Relaxed structures from a DFT study of SiHCl adsorbed on Si-terminated ZrSi2(021) (axes c < a < b)

They can include metastable forms and reference structures, such as a clean host or a free molecule. Learned potentials proposed many of the starting structures, and made any amorphous part.

A slab (ClHSi37Zr18), relaxed in rev-vdW-DF2 with the first 30 atoms held:
57
Lattice="9.9472 0 0 -3.7619 9.2084 0 0 0 25" pbc="T T F"
Si 2.498 0.55 6
Si 4.559 3.619 6
Si 6.621 6.689 6
Si 7.399 1.712 6.352
Si -0.487 4.781 6.352
Si 1.575 7.851 6.352
Zr 9.669 0.187 7.045
Zr 1.783 3.256 7.045
Zr 3.845 6.326 7.045
Zr 4.782 1.242 7.301
Zr 6.844 4.311 7.301
Zr -1.041 7.381 7.301
Si -0.833 2.787 7.994
Si 1.229 5.856 7.994
Si 3.291 8.926 7.994
Si 2.007 0.879 8.345
Si 4.068 3.949 8.345
Si 6.13 7.018 8.345
Si 5.917 2.707 9.291
Si -1.969 5.777 9.291
Si 0.093 8.846 9.291
Si 8.756 0.8 9.642
Si 0.871 3.869 9.642
Si 2.932 6.939 9.642
Zr 3.141 2.345 10.335
Zr 5.202 5.414 10.335
Zr -2.683 8.484 10.335
Zr 6.14 0.33 10.591
Zr 8.202 3.4 10.591
Zr 0.316 6.469 10.591
Si 0.519 1.876 11.302
Si 2.578 4.97 11.261
Si 4.637 8.024 11.266
Si 5.391 3.072 11.664
Si -2.499 6.129 11.665
Si -0.422 9.186 11.663
Si 7.211 1.841 12.585
Si -0.669 4.903 12.583
Si 1.397 7.97 12.626
Si 2.29 2.976 12.974
Si 4.309 6.014 12.968
Si -3.566 9.051 13.007
Zr 4.553 1.396 13.639
Zr 6.605 4.474 13.65
Zr -1.279 7.501 13.656
Zr 3.753 8.645 13.831
Zr -0.436 2.517 13.862
Zr 1.668 5.552 13.858
Si 1.785 1.134 14.451
Si 3.892 4.107 14.522
Si 5.898 7.106 14.526
Si 7.015 1.96 14.929
Si -0.854 5.032 14.923
Si 1.343 8.087 15.007
H -1.482 7.883 15.712
Si -0.567 9.188 15.873
Cl 3.143 0.162 17.937

A slab (ClHSi37Zr18), relaxed in rev-vdW-DF2 with the first 30 atoms held:
57
Lattice="9.9472 0 0 -3.7619 9.2084 0 0 0 25" pbc="T T F"
Si 2.498 0.55 6
Si 4.559 3.619 6
Si 6.621 6.689 6
Si 7.399 1.712 6.352
Si -0.487 4.781 6.352
Si 1.575 7.851 6.352
Zr 9.669 0.187 7.045
Zr 1.783 3.256 7.045
Zr 3.845 6.326 7.045
Zr 4.782 1.242 7.301
Zr 6.844 4.311 7.301
Zr -1.041 7.381 7.301
Si -0.833 2.787 7.994
Si 1.229 5.856 7.994
Si 3.291 8.926 7.994
Si 2.007 0.879 8.345
Si 4.068 3.949 8.345
Si 6.13 7.018 8.345
Si 5.917 2.707 9.291
Si -1.969 5.777 9.291
Si 0.093 8.846 9.291
Si 8.756 0.8 9.642
Si 0.871 3.869 9.642
Si 2.932 6.939 9.642
Zr 3.141 2.345 10.335
Zr 5.202 5.414 10.335
Zr -2.683 8.484 10.335
Zr 6.14 0.33 10.591
Zr 8.202 3.4 10.591
Zr 0.316 6.469 10.591
Si 0.511 1.885 11.28
Si 2.571 4.953 11.28
Si 4.632 8.024 11.295
Si 5.417 3.051 11.648
Si -0.414 9.179 11.648
Si -2.485 6.124 11.668
Si 7.232 1.831 12.592
Si -0.652 4.893 12.572
Si 1.402 7.96 12.592
Si 2.253 2.941 12.924
Si 4.323 6.051 13.014
Si -3.605 9.057 13.014
Zr 4.579 1.379 13.601
Zr 6.614 4.468 13.656
Zr -1.273 7.535 13.656
Zr -0.395 2.506 13.833
Zr 1.654 5.556 13.833
Zr 3.716 8.64 13.888
Si 1.902 1.04 14.482
Si 3.88 3.985 14.482
Si 5.935 7.149 14.566
Si 7.027 1.979 14.932
Si -0.848 5.024 14.906
Si 1.187 8.094 14.932
Si 2.791 2.58 16.11
H 1.804 3.242 17.021
Cl 4.142 1.673 17.448

A slab (ClHSi37Zr18), relaxed in rev-vdW-DF2 with the first 30 atoms held:
57
Lattice="9.9472 0 0 -3.7619 9.2084 0 0 0 25" pbc="T T F"
Si 2.498 0.55 6
Si 4.559 3.619 6
Si 6.621 6.689 6
Si 7.399 1.712 6.352
Si -0.487 4.781 6.352
Si 1.575 7.851 6.352
Zr 9.669 0.187 7.045
Zr 1.783 3.256 7.045
Zr 3.845 6.326 7.045
Zr 4.782 1.242 7.301
Zr 6.844 4.311 7.301
Zr -1.041 7.381 7.301
Si -0.833 2.787 7.994
Si 1.229 5.856 7.994
Si 3.291 8.926 7.994
Si 2.007 0.879 8.345
Si 4.068 3.949 8.345
Si 6.13 7.018 8.345
Si 5.917 2.707 9.291
Si -1.969 5.777 9.291
Si 0.093 8.846 9.291
Si 8.756 0.8 9.642
Si 0.871 3.869 9.642
Si 2.932 6.939 9.642
Zr 3.141 2.345 10.335
Zr 5.202 5.414 10.335
Zr -2.683 8.484 10.335
Zr 6.14 0.33 10.591
Zr 8.202 3.4 10.591
Zr 0.316 6.469 10.591
Si 0.524 1.878 11.299
Si 2.574 4.948 11.274
Si 4.621 8.017 11.263
Si 7.444 6.113 11.643
Si 3.341 0.009 11.675
Si 5.393 3.052 11.669
Si 7.236 1.83 12.573
Si -0.676 4.898 12.583
Si 1.374 7.989 12.652
Si 4.309 6.045 12.95
Si 2.295 2.952 13.027
Si -3.584 9.041 12.978
Zr 6.603 4.475 13.639
Zr -1.289 7.51 13.591
Zr 4.592 1.443 13.69
Zr 1.66 5.55 13.83
Zr -0.407 2.514 13.858
Zr 3.727 8.643 13.88
Si 1.72 0.957 14.46
Si 3.919 4.188 14.509
Si 5.926 7.137 14.52
Si 7.063 1.98 14.906
Si -0.863 5.046 14.926
Si 1.217 7.991 15.038
Si -0.683 9.056 16.024
Cl 4.125 1.696 16.571
H -1.122 8.585 17.375

A slab (ClHSi37Zr18), relaxed in rev-vdW-DF2 with the first 30 atoms held:
57
Lattice="9.9472 0 0 -3.7619 9.2084 0 0 0 25" pbc="T T F"
Si 2.498 0.55 6
Si 4.559 3.619 6
Si 6.621 6.689 6
Si 7.399 1.712 6.352
Si -0.487 4.781 6.352
Si 1.575 7.851 6.352
Zr 9.669 0.187 7.045
Zr 1.783 3.256 7.045
Zr 3.845 6.326 7.045
Zr 4.782 1.242 7.301
Zr 6.844 4.311 7.301
Zr -1.041 7.381 7.301
Si -0.833 2.787 7.994
Si 1.229 5.856 7.994
Si 3.291 8.926 7.994
Si 2.007 0.879 8.345
Si 4.068 3.949 8.345
Si 6.13 7.018 8.345
Si 5.917 2.707 9.291
Si -1.969 5.777 9.291
Si 0.093 8.846 9.291
Si 8.756 0.8 9.642
Si 0.871 3.869 9.642
Si 2.932 6.939 9.642
Zr 3.141 2.345 10.335
Zr 5.202 5.414 10.335
Zr -2.683 8.484 10.335
Zr 6.14 0.33 10.591
Zr 8.202 3.4 10.591
Zr 0.316 6.469 10.591
Si 0.509 1.891 11.273
Si 2.569 4.956 11.279
Si 4.627 8.021 11.273
Si -2.456 6.108 11.647
Si -0.397 9.172 11.647
Si 5.401 3.054 11.67
Si 7.236 1.821 12.626
Si -0.647 4.875 12.608
Si 1.428 7.964 12.608
Si -3.56 9.073 12.83
Si 2.259 2.99 13.018
Si 4.272 5.987 13.017
Zr 4.55 1.386 13.639
Zr 6.623 4.472 13.639
Zr -1.257 7.526 13.638
Zr -0.398 2.414 13.859
Zr 1.662 5.565 13.88
Zr 3.8 8.664 13.86
Si 1.927 0.947 14.421
Si 6.037 7.066 14.42
Si 3.878 4.077 14.569
Si 6.808 2.108 15.01
Si -0.852 4.998 14.951
Si 1.236 8.107 14.951
H 8.184 1.184 15.207
Si -3.625 9.116 15.558
Cl 9.862 0.055 17.636

A slab (ClHSi37Zr18), relaxed in rev-vdW-DF2 with the first 30 atoms held:
57
Lattice="9.9472 0 0 -3.7619 9.2084 0 0 0 25" pbc="T T F"
Si 2.498 0.55 6
Si 4.559 3.619 6
Si 6.621 6.689 6
Si 7.399 1.712 6.352
Si -0.487 4.781 6.352
Si 1.575 7.851 6.352
Zr 9.669 0.187 7.045
Zr 1.783 3.256 7.045
Zr 3.845 6.326 7.045
Zr 4.782 1.242 7.301
Zr 6.844 4.311 7.301
Zr -1.041 7.381 7.301
Si -0.833 2.787 7.994
Si 1.229 5.856 7.994
Si 3.291 8.926 7.994
Si 2.007 0.879 8.345
Si 4.068 3.949 8.345
Si 6.13 7.018 8.345
Si 5.917 2.707 9.291
Si -1.969 5.777 9.291
Si 0.093 8.846 9.291
Si 8.756 0.8 9.642
Si 0.871 3.869 9.642
Si 2.932 6.939 9.642
Zr 3.141 2.345 10.335
Zr 5.202 5.414 10.335
Zr -2.683 8.484 10.335
Zr 6.14 0.33 10.591
Zr 8.202 3.4 10.591
Zr 0.316 6.469 10.591
Si 0.508 1.879 11.282
Si 2.567 4.948 11.277
Si 4.643 8.013 11.303
Si 5.387 3.049 11.652
Si -2.488 6.127 11.658
Si -0.416 9.2 11.654
Si 7.214 1.83 12.586
Si -0.685 4.908 12.645
Si 1.422 7.968 12.576
Si 2.247 2.938 12.986
Si 4.318 5.994 13.01
Si -3.543 9.105 12.986
Zr 4.547 1.4 13.641
Zr 6.607 4.462 13.62
Zr -1.241 7.574 13.59
Zr -0.399 2.484 13.855
Zr 1.664 5.566 13.89
Zr 3.721 8.646 13.868
Si 1.824 1.013 14.524
Si 3.849 4.057 14.526
Si 5.921 7.132 14.491
Si 7.029 1.973 14.93
Si 1.207 8.105 14.907
Si -0.87 4.997 15.024
Si 7.085 5.865 16.134
H -2.188 6.965 16.891
Cl 6.19 4.725 17.66
